Relaxed structures from a DFT study of Ir on Mo's site at the 1/2⟨111⟩ screw dislocation in Mo (Im-3m)

They can include metastable forms and reference structures, such as a clean host or a free molecule. Learned potentials proposed many of the starting structures, and made any amorphous part.

The defect in the dipole's cell (IrMo692), relaxed in PBEsol with the first 510 atoms held:
693
Lattice="26.8772 -24.396 1.3538 26.8772 24.396 -1.3538 0 0 8.1315" pbc="T T T"
Mo 27.551 21.079 -1.038
Mo 14.741 12.197 -0.55
Mo 18.612 9.994 -0.378
Mo 18.611 14.401 -0.379
Mo 18.619 5.584 -0.28
Mo 22.465 7.778 -0.258
Mo 26.304 9.98 -0.275
Mo 22.466 12.197 -0.3
Mo 26.304 14.414 -0.275
Mo 22.464 16.616 -0.258
Mo 30.125 16.645 -0.294
Mo 30.104 3.303 -0.164
Mo 26.291 5.543 -0.197
Mo 26.291 18.851 -0.195
Mo 30.104 21.093 -0.162
Mo 18.591 1.157 -0.052
Mo 9.552 3.385 -0.087
Mo 22.445 3.35 -0.132
Mo 26.25 1.105 -0.048
Mo 26.25 23.29 -0.046
Mo 9.573 7.785 0.066
Mo 33.864 -3.379 0.217
Mo 18.54 -3.298 0.217
Mo 37.721 -1.165 0.218
Mo 14.756 -1.093 0.219
Mo 46.767 -3.369 0.291
Mo 13.46 5.582 0.335
Mo 13.452 9.99 0.295
Mo 42.921 -1.168 0.367
Mo 4.481 -1.073 0.375
Mo 50.574 -1.123 0.409
Mo 46.715 1.072 0.525
Mo 8.275 1.167 0.533
Mo 17.328 7.789 0.514
Mo 17.321 12.197 0.467
Mo 37.745 -9.991 0.606
Mo 37.737 -5.582 0.565
Mo 4.43 3.369 0.609
Mo 21.183 9.991 0.593
Mo 25.027 12.197 0.622
Mo 21.183 14.403 0.593
Mo 28.854 14.42 0.602
Mo 13.476 1.164 0.683
Mo 17.332 3.379 0.684
Mo 28.844 5.531 0.683
Mo 21.181 5.573 0.682
Mo 25.023 7.767 0.661
Mo 25.022 16.627 0.661
Mo 21.18 18.821 0.681
Mo 28.843 18.864 0.685
Mo 41.624 -7.786 0.834
Mo 10.882 -3.336 0.824
Mo 28.804 1.088 0.845
Mo 24.998 3.333 0.777
Mo 8.274 5.585 0.841
Mo 24.997 21.062 0.779
Mo 24.946 -1.106 0.948
Mo 21.143 1.14 0.86
Mo 28.752 -3.35 1.032
Mo 41.644 -3.385 0.987
Mo 32.605 -1.158 0.952
Mo 17.288 -1.068 1.019
Mo 24.905 -18.852 1.096
Mo 45.495 -5.585 1.072
Mo 24.905 -5.544 1.097
Mo 21.092 -3.304 1.065
Mo 12.16 3.405 1.129
Mo 12.16 7.783 1.13
Mo 32.578 -18.811 1.182
Mo 28.732 -16.617 1.158
Mo 24.893 -14.415 1.175
Mo 28.731 -12.198 1.2
Mo 24.893 -9.98 1.175
Mo 21.071 -7.75 1.196
Mo 28.732 -7.779 1.159
Mo 32.578 -5.584 1.18
Mo 49.321 -3.351 1.222
Mo 7.031 -1.067 1.238
Mo 32.585 -14.402 1.279
Mo 32.585 -9.994 1.279
Mo 36.428 -3.385 1.264
Mo 45.468 -1.158 1.301
Mo 16.033 9.992 1.327
Mo 16.033 14.403 1.326
Mo 36.455 -12.198 1.45
Mo 36.449 -7.785 1.418
Mo 13.438 -3.337 1.432
Mo 3.176 1.141 1.397
Mo 49.269 1.088 1.41
Mo 16.046 5.584 1.418
Mo 19.9 7.787 1.502
Mo 23.747 9.985 1.53
Mo 19.897 12.197 1.456
Mo 27.58 12.197 1.513
Mo 23.747 14.409 1.53
Mo 19.899 16.607 1.502
Mo 31.394 18.871 1.538
Mo 40.328 -9.991 1.648
Mo 10.846 1.166 1.581
Mo 6.988 3.379 1.576
Mo 19.891 3.368 1.649
Mo 23.737 5.558 1.61
Mo 27.576 7.757 1.552
Mo 27.576 16.637 1.553
Mo 23.736 18.836 1.611
Mo 40.336 -5.583 1.687
Mo 31.358 1.073 1.729
Mo 16.045 1.166 1.726
Mo 27.551 3.316 1.671
Mo 27.551 21.079 1.672
Mo 27.5 -23.273 1.845
Mo 27.5 -1.123 1.845
Mo 23.697 1.122 1.766
Mo 23.645 -21.079 1.938
Mo 44.204 -7.79 1.866
Mo 23.645 -3.317 1.94
Mo 35.151 -1.167 1.885
Mo 19.838 -1.074 1.882
Mo 10.861 5.582 1.923
Mo 27.46 -18.837 2
Mo 27.46 -5.559 2.001
Mo 31.305 -3.369 1.962
Mo 44.208 -3.379 2.035
Mo 5.78 -3.297 2.04
Mo 40.35 -1.167 2.029
Mo 9.564 -1.092 2.039
Mo 23.621 -16.638 2.058
Mo 31.297 -16.608 2.109
Mo 27.449 -14.409 2.081
Mo 23.616 -12.198 2.098
Mo 27.449 -9.986 2.081
Mo 23.62 -7.758 2.059
Mo 31.297 -7.788 2.109
Mo 19.802 -5.525 2.075
Mo 15.989 -3.308 2.129
Mo 31.3 -12.198 2.155
Mo 35.15 -5.585 2.193
Mo 1.927 -1.089 2.201
Mo 48.02 -1.142 2.214
Mo 14.747 7.785 2.193
Mo 14.741 12.197 2.161
Mo 35.164 -14.403 2.285
Mo 35.163 -9.993 2.284
Mo 51.823 1.105 2.303
Mo 5.729 1.157 2.31
Mo 14.768 3.384 2.347
Mo 18.612 9.994 2.332
Mo 18.611 14.401 2.332
Mo 47.969 3.303 2.419
Mo 18.619 5.584 2.431
Mo 26.304 9.98 2.436
Mo 22.466 12.197 2.411
Mo 26.304 14.414 2.436
Mo 30.125 16.645 2.417
Mo 39.037 -12.198 2.483
Mo 39.036 -7.784 2.481
Mo 39.037 -3.406 2.482
Mo 12.159 -1.109 2.486
Mo 30.104 3.303 2.546
Mo 26.291 5.543 2.514
Mo 22.465 7.778 2.452
Mo 22.464 16.616 2.452
Mo 26.291 18.851 2.515
Mo 30.104 21.093 2.549
Mo 9.552 3.385 2.624
Mo 22.445 3.35 2.579
Mo 26.25 1.105 2.663
Mo 18.591 1.157 2.659
Mo 26.25 23.29 2.665
Mo 26.199 -21.062 2.832
Mo 42.922 -5.586 2.769
Mo 8.331 -3.307 2.838
Mo 26.198 -3.333 2.834
Mo 22.392 -1.089 2.766
Mo 30.053 -1.141 2.751
Mo 9.573 7.785 2.777
Mo 22.353 -18.865 2.926
Mo 30.016 -18.822 2.929
Mo 26.174 -16.628 2.949
Mo 26.174 -7.768 2.95
Mo 30.016 -5.574 2.929
Mo 22.352 -5.531 2.928
Mo 33.864 -3.379 2.928
Mo 18.54 -3.298 2.928
Mo 37.721 -1.165 2.929
Mo 14.756 -1.093 2.93
Mo 30.013 -14.404 3.018
Mo 26.17 -12.198 2.989
Mo 22.342 -9.975 3.01
Mo 30.013 -9.992 3.018
Mo 46.767 -3.369 3.001
Mo 13.46 5.582 3.046
Mo 13.452 9.99 3.005
Mo 33.869 -16.606 3.099
Mo 33.875 -12.198 3.144
Mo 33.869 -7.79 3.097
Mo 42.921 -1.168 3.078
Mo 4.481 -1.073 3.086
Mo 50.574 -1.123 3.12
Mo 46.715 1.072 3.236
Mo 8.275 1.167 3.243
Mo 17.328 7.789 3.224
Mo 17.321 12.197 3.178
Mo 37.745 -14.406 3.317
Mo 37.745 -9.991 3.316
Mo 37.737 -5.582 3.276
Mo 4.43 3.369 3.32
Mo 21.183 9.991 3.303
Mo 25.027 12.197 3.332
Mo 21.183 14.403 3.303
Mo 28.854 14.42 3.313
Mo 13.476 1.164 3.394
Mo 17.332 3.379 3.394
Mo 28.844 5.531 3.393
Mo 21.181 5.573 3.393
Mo 25.023 7.767 3.371
Mo 25.022 16.627 3.372
Mo 21.18 18.821 3.392
Mo 28.844 18.864 3.396
Mo 41.624 -7.786 3.545
Mo 10.882 -3.336 3.535
Mo 24.998 3.333 3.488
Mo 24.997 21.062 3.489
Mo 21.143 1.14 3.571
Mo 28.804 1.088 3.556
Mo 8.274 5.585 3.552
Mo 28.753 -21.045 3.743
Mo 28.752 -3.35 3.743
Mo 41.644 -3.385 3.697
Mo 32.605 -1.158 3.663
Mo 17.288 -1.068 3.73
Mo 24.946 -1.106 3.658
Mo 24.905 -18.852 3.806
Mo 45.495 -5.585 3.782
Mo 24.905 -5.544 3.808
Mo 21.092 -3.304 3.775
Mo 12.16 3.405 3.839
Mo 12.16 7.783 3.84
Mo 32.578 -18.811 3.893
Mo 28.732 -16.617 3.869
Mo 24.893 -14.415 3.885
Mo 28.731 -12.198 3.911
Mo 24.893 -9.98 3.886
Mo 21.071 -7.75 3.906
Mo 28.732 -7.779 3.869
Mo 32.578 -5.584 3.891
Mo 49.321 -3.351 3.932
Mo 7.031 -1.067 3.949
Mo 32.585 -14.402 3.989
Mo 32.585 -9.994 3.989
Mo 36.429 -3.385 3.975
Mo 45.468 -1.158 4.011
Mo 16.033 9.992 4.037
Mo 16.033 14.403 4.036
Mo 36.449 -7.785 4.129
Mo 13.438 -3.337 4.143
Mo 3.176 1.141 4.108
Mo 49.269 1.088 4.12
Mo 16.046 5.584 4.129
Mo 36.455 -12.198 4.161
Mo 19.9 7.787 4.213
Mo 23.747 9.985 4.24
Mo 19.897 12.197 4.166
Mo 27.58 12.197 4.223
Mo 23.747 14.409 4.24
Mo 19.899 16.607 4.212
Mo 31.394 18.871 4.248
Mo 10.846 1.166 4.292
Mo 6.988 3.379 4.286
Mo 23.737 5.558 4.321
Mo 27.576 7.757 4.262
Mo 27.576 16.637 4.264
Mo 23.736 18.836 4.321
Mo 40.328 -9.991 4.359
Mo 40.336 -5.583 4.398
Mo 31.358 1.073 4.439
Mo 16.045 1.166 4.437
Mo 27.551 3.316 4.381
Mo 19.891 3.368 4.359
Mo 27.551 21.079 4.383
Mo 23.697 1.122 4.476
Mo 27.5 -23.273 4.556
Mo 23.645 -21.079 4.649
Mo 44.204 -7.79 4.576
Mo 35.151 -1.167 4.596
Mo 19.838 -1.074 4.593
Mo 27.5 -1.123 4.556
Mo 10.861 5.582 4.634
Mo 27.46 -18.837 4.71
Mo 27.46 -5.559 4.711
Mo 31.305 -3.369 4.673
Mo 44.209 -3.379 4.746
Mo 23.645 -3.317 4.651
Mo 40.351 -1.167 4.739
Mo 9.564 -1.092 4.749
Mo 23.621 -16.638 4.768
Mo 31.297 -16.608 4.82
Mo 27.449 -14.409 4.792
Mo 23.616 -12.198 4.809
Mo 27.449 -9.986 4.792
Mo 23.62 -7.758 4.77
Mo 31.297 -7.788 4.819
Mo 19.802 -5.525 4.785
Mo 5.78 -3.298 4.751
Mo 15.989 -3.308 4.839
Mo 31.3 -12.198 4.865
Mo 35.15 -5.585 4.903
Mo 1.927 -1.089 4.911
Mo 48.02 -1.142 4.924
Mo 14.747 7.785 4.903
Mo 14.741 12.197 4.871
Mo 35.164 -14.403 4.996
Mo 35.163 -9.993 4.995
Mo 51.823 1.105 5.013
Mo 5.729 1.157 5.021
Mo 18.612 9.994 5.043
Mo 18.611 14.401 5.042
Mo 47.969 3.303 5.129
Mo 14.768 3.384 5.058
Mo 18.619 5.584 5.141
Mo 26.304 9.98 5.146
Mo 22.466 12.197 5.121
Mo 26.304 14.414 5.146
Mo 30.125 16.645 5.127
Mo 39.037 -12.198 5.193
Mo 39.036 -7.784 5.192
Mo 39.037 -3.406 5.193
Mo 12.159 -1.109 5.196
Mo 26.291 5.543 5.224
Mo 22.465 7.778 5.163
Mo 22.464 16.616 5.163
Mo 26.291 18.851 5.226
Mo 30.104 3.303 5.257
Mo 9.552 3.385 5.334
Mo 22.445 3.35 5.289
Mo 30.104 21.093 5.259
Mo 26.25 1.105 5.373
Mo 18.591 1.157 5.369
Mo 26.25 23.29 5.375
Mo 26.199 -21.062 5.543
Mo 42.922 -5.586 5.48
Mo 8.331 -3.307 5.549
Mo 26.198 -3.333 5.544
Mo 22.392 -1.089 5.476
Mo 30.053 -1.141 5.462
Mo 9.573 7.785 5.487
Mo 22.353 -18.865 5.636
Mo 30.016 -18.822 5.64
Mo 30.016 -5.574 5.639
Mo 22.352 -5.531 5.639
Mo 33.864 -3.379 5.638
Mo 18.54 -3.298 5.638
Mo 37.721 -1.164 5.639
Mo 14.756 -1.093 5.64
Mo 26.174 -16.628 5.66
Mo 30.013 -14.404 5.729
Mo 26.17 -12.198 5.7
Mo 22.342 -9.975 5.72
Mo 30.013 -9.992 5.729
Mo 26.174 -7.768 5.661
Mo 46.767 -3.369 5.712
Mo 13.452 9.99 5.716
Mo 33.869 -16.606 5.809
Mo 33.869 -7.79 5.808
Mo 42.921 -1.168 5.788
Mo 4.481 -1.073 5.796
Mo 50.574 -1.123 5.83
Mo 13.46 5.582 5.756
Mo 33.875 -12.198 5.854
Mo 46.715 1.072 5.946
Mo 17.328 7.789 5.935
Mo 17.321 12.197 5.888
Mo 37.745 -14.406 6.027
Mo 37.745 -9.991 6.027
Mo 37.737 -5.582 5.986
Mo 8.275 1.167 5.954
Mo 4.43 3.369 6.03
Mo 21.183 9.991 6.014
Mo 25.027 12.197 6.043
Mo 21.183 14.403 6.014
Mo 28.854 14.42 6.024
Mo 13.476 1.164 6.105
Mo 17.332 3.379 6.105
Mo 28.844 5.531 6.104
Mo 21.181 5.573 6.103
Mo 25.023 7.767 6.082
Mo 25.022 16.627 6.083
Mo 21.18 18.821 6.103
Mo 28.844 18.864 6.107
Mo 10.882 -3.336 6.245
Mo 24.998 3.333 6.198
Mo 24.997 21.062 6.2
Mo 41.624 -7.786 6.255
Mo 21.143 1.14 6.281
Mo 28.804 1.088 6.266
Mo 8.274 5.585 6.262
Mo 41.644 -3.385 6.408
Mo 32.605 -1.158 6.374
Mo 17.288 -1.068 6.44
Mo 24.946 -1.106 6.369
Mo 28.753 -21.045 6.454
Mo 24.905 -18.852 6.517
Mo 45.495 -5.585 6.493
Mo 24.905 -5.544 6.518
Mo 28.752 -3.35 6.453
Mo 21.092 -3.304 6.486
Mo 32.578 -18.811 6.603
Mo 28.732 -16.617 6.579
Mo 24.893 -14.415 6.596
Mo 28.731 -12.198 6.621
Mo 24.893 -9.98 6.596
Mo 21.071 -7.75 6.617
Mo 28.732 -7.779 6.58
Mo 32.578 -5.584 6.601
Mo 49.321 -3.351 6.643
Mo 12.16 3.405 6.55
Mo 12.16 7.783 6.551
Mo 32.585 -14.402 6.7
Mo 32.585 -9.994 6.7
Mo 36.428 -3.385 6.685
Mo 45.468 -1.158 6.722
Mo 7.031 -1.067 6.659
Mo 16.033 9.992 6.748
Mo 16.033 14.403 6.747
Mo 36.449 -7.785 6.839
Mo 3.176 1.141 6.819
Mo 49.269 1.088 6.83
Mo 16.046 5.584 6.839
Mo 36.455 -12.198 6.871
Mo 13.438 -3.337 6.854
Mo 19.9 7.787 6.924
Mo 19.897 12.197 6.877
Mo 27.58 12.197 6.934
Mo 19.899 16.607 6.923
Mo 10.846 1.166 7.003
Mo 6.988 3.379 6.997
Mo 23.737 5.558 7.032
Mo 27.576 7.757 6.973
Mo 23.747 9.985 6.951
Mo 23.747 14.409 6.951
Mo 27.576 16.637 6.974
Mo 23.736 18.836 7.032
Mo 31.394 18.871 6.959
Mo 40.328 -9.991 7.069
Mo 40.336 -5.583 7.108
Mo 31.358 1.073 7.149
Mo 16.045 1.166 7.148
Mo 27.551 3.316 7.092
Mo 19.891 3.368 7.07
Mo 23.697 1.122 7.187
Mo 27.5 -23.273 7.266
Mo 44.204 -7.79 7.287
Mo 35.152 -1.167 7.306
Mo 19.838 -1.074 7.304
Mo 27.5 -1.123 7.266
Mo 10.861 5.582 7.345
Mo 23.645 -21.079 7.359
Mo 27.46 -18.837 7.421
Mo 27.46 -5.559 7.421
Mo 31.305 -3.369 7.383
Mo 23.645 -3.317 7.361
Mo 40.351 -1.167 7.449
Mo 23.621 -16.638 7.479
Mo 31.297 -16.608 7.53
Mo 27.449 -14.409 7.502
Mo 23.616 -12.198 7.519
Mo 27.449 -9.986 7.502
Mo 23.62 -7.758 7.48
Mo 31.297 -7.788 7.529
Mo 19.802 -5.525 7.496
Mo 44.209 -3.379 7.457
Mo 5.78 -3.297 7.462
Mo 15.989 -3.308 7.55
Mo 9.564 -1.092 7.46
Mo 31.3 -12.198 7.575
Mo 35.15 -5.585 7.614
Mo 1.927 -1.089 7.622
Mo 48.02 -1.142 7.634
Mo 14.747 7.785 7.614
Mo 35.164 -14.403 7.705
Mo 35.163 -9.993 7.705
Mo 51.823 1.105 7.724
Mo 5.729 1.157 7.732
Mo 47.969 3.303 7.84
Mo 14.768 3.384 7.769
Mo 39.037 -12.198 7.903
Mo 39.036 -7.784 7.902
Mo 39.037 -3.406 7.904
Mo 12.159 -1.109 7.907
Mo 42.922 -5.586 8.191
Mo 22.392 -1.089 8.187
Mo 30.053 -1.141 8.172
Mo 26.199 -21.062 8.253
Mo 22.353 -18.865 8.346
Mo 30.016 -5.574 8.349
Mo 22.352 -5.531 8.349
Mo 8.33 -3.307 8.26
Mo 26.198 -3.333 8.254
Mo 30.016 -18.822 8.35
Mo 26.174 -16.628 8.37
Mo 30.013 -14.404 8.439
Mo 26.17 -12.198 8.41
Mo 22.342 -9.975 8.43
Mo 30.013 -9.992 8.439
Mo 26.174 -7.768 8.371
Mo 33.869 -16.606 8.519
Mo 33.869 -7.79 8.518
Mo 33.875 -12.198 8.564
Mo 37.745 -14.406 8.737
Mo 28.753 -21.045 9.164
Mo 37.736 12.216 -0.601
Mo 33.939 9.977 -0.441
Mo 33.944 14.418 -0.442
Mo 30.126 7.75 -0.295
Mo 30.128 12.198 -0.336
Mo 44.129 5.527 -0.099
Mo 40.314 3.341 0.074
Mo 40.287 7.816 0.118
Mo 40.289 12.152 0.132
Mo 36.504 9.981 0.34
Mo 36.481 5.533 0.42
Mo 36.481 14.425 0.358
Mo 14.706 -5.546 0.491
Mo 32.671 7.75 0.54
Mo 32.671 12.197 0.498
Mo 32.672 16.646 0.54
Mo 28.854 9.975 0.603
Mo 10.887 -7.775 0.749
Mo 36.441 1.092 0.683
Mo 32.657 3.297 0.685
Mo 46.68 5.525 0.718
Mo 42.864 3.309 0.771
Mo 42.855 7.759 0.915
Mo 7.067 -5.528 0.997
Mo 39.036 1.109 1.125
Mo 39.033 5.563 1.126
Mo 39.025 9.985 1.149
Mo 21.073 -16.646 1.193
Mo 21.07 -12.198 1.237
Mo 17.268 -14.42 1.345
Mo 17.251 -9.977 1.342
Mo 17.253 -5.529 1.259
Mo 35.215 7.76 1.34
Mo 35.214 12.196 1.308
Mo 35.22 16.633 1.339
Mo 31.398 9.973 1.45
Mo 31.401 14.423 1.45
Mo 13.432 -7.776 1.504
Mo 35.21 3.312 1.487
Mo 31.395 5.523 1.537
Mo 41.631 1.093 1.571
Mo 45.416 3.297 1.569
Mo 9.613 -5.545 1.764
Mo 41.574 5.562 1.834
Mo 41.581 9.98 1.895
Mo 37.762 7.773 2.112
Mo 37.761 12.194 2.098
Mo 19.795 -14.423 2.161
Mo 19.796 -9.974 2.162
Mo 37.76 3.338 2.182
Mo 15.979 -12.199 2.302
Mo 15.978 -7.761 2.274
Mo 33.954 9.977 2.263
Mo 33.944 14.42 2.269
Mo 44.164 1.068 2.372
Mo 33.944 5.527 2.355
Mo 30.126 7.75 2.416
Mo 30.128 12.198 2.374
Mo 12.157 -9.994 2.48
Mo 12.16 -5.557 2.482
Mo 33.91 1.068 2.592
Mo 44.13 5.527 2.611
Mo 40.314 3.338 2.782
Mo 40.312 7.772 2.853
Mo 40.312 12.194 2.868
Mo 22.342 -14.42 3.008
Mo 18.526 -16.648 3.07
Mo 18.526 -12.197 3.114
Mo 18.524 -7.751 3.072
Mo 36.499 5.562 3.132
Mo 36.493 9.981 3.071
Mo 36.498 14.397 3.071
Mo 14.699 -10 3.249
Mo 14.705 -5.546 3.202
Mo 32.671 7.748 3.249
Mo 32.671 12.198 3.207
Mo 28.854 9.975 3.313
Mo 32.672 16.645 3.25
Mo 36.443 1.093 3.393
Mo 32.657 3.298 3.395
Mo 46.679 5.524 3.428
Mo 10.887 -7.772 3.462
Mo 42.863 3.311 3.478
Mo 42.859 7.759 3.626
Mo 7.068 -5.529 3.707
Mo 39.04 1.109 3.834
Mo 39.039 5.563 3.84
Mo 39.05 9.985 3.817
Mo 21.071 -16.646 3.903
Mo 21.069 -12.198 3.947
Mo 17.252 -5.53 3.97
Mo 35.217 12.197 4.018
Mo 35.219 16.635 4.047
Mo 17.243 -14.42 4.057
Mo 17.252 -9.977 4.052
Mo 35.218 7.76 4.051
Mo 13.432 -7.773 4.213
Mo 35.209 3.31 4.194
Mo 31.395 5.525 4.248
Mo 31.402 9.973 4.159
Mo 31.401 14.422 4.16
Mo 41.633 1.092 4.281
Mo 45.416 3.297 4.28
Mo 9.615 -5.545 4.474
Mo 41.592 5.532 4.546
Mo 41.57 9.981 4.626
Mo 37.786 7.817 4.848
Mo 37.785 12.152 4.834
Mo 19.798 -14.423 4.87
Mo 19.796 -9.973 4.872
Mo 37.761 3.341 4.89
Mo 15.983 -12.2 5.013
Mo 15.977 -7.763 4.983
Mo 33.929 9.976 4.975
Mo 33.946 14.419 4.979
Mo 44.165 1.067 5.082
Mo 33.945 5.527 5.064
Mo 30.124 7.749 5.126
Mo 30.126 12.198 5.085
Mo 12.162 -9.994 5.194
Mo 12.161 -5.557 5.193
Mo 33.909 1.067 5.302
Mo 44.13 5.529 5.322
Mo 40.315 3.341 5.495
Mo 40.34 7.751 5.553
Mo 22.343 -14.42 5.718
Mo 18.526 -16.646 5.78
Mo 18.526 -12.198 5.823
Mo 18.524 -7.75 5.783
Mo 36.491 5.55 5.833
Mo 36.443 9.983 5.775
Mo 36.491 14.409 5.773
Mo 14.707 -5.546 5.912
Mo 32.672 12.198 5.918
Mo 14.715 -9.972 5.963
Mo 32.672 7.75 5.96
Mo 28.854 9.975 6.023
Mo 32.672 16.645 5.96
Mo 36.442 1.093 6.104
Mo 32.657 3.298 6.105
Mo 46.68 5.524 6.139
Mo 10.888 -7.775 6.171
Mo 42.867 3.305 6.192
Mo 42.86 7.758 6.337
Mo 7.067 -5.529 6.417
Mo 39.038 1.112 6.545
Mo 39.036 5.567 6.549
Ir 39.036 9.983 6.549
Mo 21.071 -16.646 6.614
Mo 21.068 -12.198 6.658
Mo 17.253 -5.528 6.68
Mo 35.213 12.197 6.728
Mo 17.257 -14.42 6.761
Mo 17.252 -9.979 6.764
Mo 35.214 7.758 6.761
Mo 35.217 16.639 6.757
Mo 13.461 -12.18 6.921
Mo 13.432 -7.776 6.926
Mo 35.207 3.306 6.905
Mo 31.397 9.973 6.87
Mo 31.4 14.422 6.871
Mo 41.632 1.092 6.992
Mo 45.417 3.297 6.99
Mo 31.394 5.524 6.958
Mo 9.614 -5.545 7.185
Mo 41.582 5.55 7.264
Mo 41.631 9.982 7.324
Mo 37.735 7.752 7.545
Mo 19.799 -14.423 7.581
Mo 19.797 -9.973 7.583
Mo 37.759 3.341 7.601
Mo 15.983 -12.199 7.724
Mo 15.98 -7.758 7.696
Mo 44.164 1.067 7.794
Mo 33.944 5.529 7.775
Mo 12.159 -9.998 7.903
Mo 12.161 -5.558 7.903
Mo 33.909 1.068 8.013
Mo 22.343 -14.42 8.429
Mo 18.525 -16.647 8.491
Mo 18.525 -12.198 8.535
Mo 18.524 -7.751 8.494
Mo 14.706 -9.988 8.679
